Relaxed surfaces of BrRb2Zn2As2 (I4/mmm)

Miller indices refer to the conventional cell with roughly a = 4.0 Å, c = 23.6 Å. A slab's termination, or an adsorbate's site, needn't be the most stable one. Unless it was free, the lattice is the bulk crystal's, which may come from another functional.

A (103) slab (8 As, 4 Br, 8 Rb and 8 Zn atoms), relaxed in r2SCAN with the first 12 atoms held:
28
Lattice="3.9914 0 0 -1.9957 13.3199 0 0 0 29.7959" pbc="T T F"
Zn 1.996 3.52 12.224
Rb 0 12.498 12.273
Br 1.996 9.732 13.115
Zn 0 2.623 14.007
Rb 0 6.965 13.957
As 1.996 4.031 14.715
As 0 0.318 15.081
Zn 1.996 1.726 15.789
Rb 0 10.704 15.839
Br 1.996 7.938 16.681
Rb 0 5.171 17.523
Zn 0 0.829 17.572
Rb 1.996 0.521 8.504
As 0 3.204 8.703
Zn 1.996 4.479 9.176
Br 1.996 11.398 9.455
Rb 0 8.841 10.386
Zn 0 4.804 10.916
As 1.996 6.078 11.127
As 0 2.252 11.16
As 1.996 2.098 18.636
As 1.996 11.591 18.669
Zn 0 12.865 18.88
Rb 0 8.829 19.41
Br 1.996 6.271 20.341
Zn 1.996 13.191 20.62
As 1.996 1.145 21.092
Rb 0 3.828 21.292

A (001) slab (4 As, 2 Br, 4 Rb and 4 Zn atoms), relaxed in r2SCAN:
14
Lattice="5.6447 0 0 0 5.6447 0 0 0 27.7985" pbc="T T F"
Br 0 0 8.288
Rb 2.822 0 10.043
Rb 0 2.822 10.03
As 0 0 12.337
As 2.822 2.822 12.314
Zn 1.406 1.411 13.899
Zn 4.238 1.411 13.899
Zn 1.406 4.234 13.899
Zn 4.238 4.234 13.899
As 2.822 0 15.484
As 0 2.822 15.462
Rb 0 0 17.768
Rb 2.822 2.822 17.756
Br 0 2.822 19.511

A (112) slab (8 As, 4 Br, 8 Rb and 8 Zn atoms), relaxed in r2SCAN:
28
Lattice="5.6447 0 0 0 12.2286 0 0 0 26.1572" pbc="T T F"
As 0 4.102 7.529
Rb 2.822 8.953 8.328
Br 0 10.782 8.649
Zn 1.423 5.129 9.061
Zn 4.222 5.129 9.061
Rb 2.822 1.081 9.163
As 0 3.014 9.916
As 2.822 6.215 10.605
Rb 0 8.319 11.374
Br 2.822 10.321 11.576
Zn 1.447 4.201 11.717
Zn 4.198 4.201 11.717
Rb 0 0.213 12.051
As 2.822 2.326 12.707
As 0 5.342 13.45
Rb 2.822 7.455 14.106
Zn 1.375 3.468 14.44
Zn 4.269 3.468 14.44
Br 0 9.577 14.582
Rb 2.822 11.578 14.783
As 0 1.454 15.552
As 2.822 4.654 16.241
Rb 0 6.588 16.994
Zn 1.4 2.54 17.096
Zn 4.245 2.54 17.096
Br 2.822 9.116 17.508
Rb 0 10.945 17.829
As 2.822 3.566 18.628

A (105) slab (8 As, 4 Br, 8 Rb and 8 Zn atoms), relaxed in r2SCAN:
28
Lattice="3.9914 0 0 -1.9957 15.5289 0 0 0 26.604" pbc="T T F"
Zn 1.996 13.7 8.391
Rb 0 8.241 8.535
Br 1.996 5.381 8.554
As 1.996 11.206 8.608
Rb 0 2.516 8.814
As 0 14.928 8.905
Zn 0 12.453 9.637
Zn 1.996 11.157 11.121
Rb 0 5.581 11.448
As 1.996 8.612 11.543
Br 1.996 2.696 11.689
Rb 1.996 15.329 11.973
As 0 12.274 12.212
Zn 0 9.791 12.52
Zn 1.996 8.583 14.084
As 1.996 6.099 14.392
Rb 0 3.045 14.631
Br 1.996 0.148 14.915
As 0 9.761 15.061
Rb 1.996 12.793 15.156
Zn 0 7.216 15.483
Zn 1.996 5.92 16.967
As 1.996 3.446 17.699
Rb 0 0.328 17.79
As 0 7.168 17.996
Br 0 12.993 18.05
Rb 1.996 10.133 18.069
Zn 0 4.674 18.213
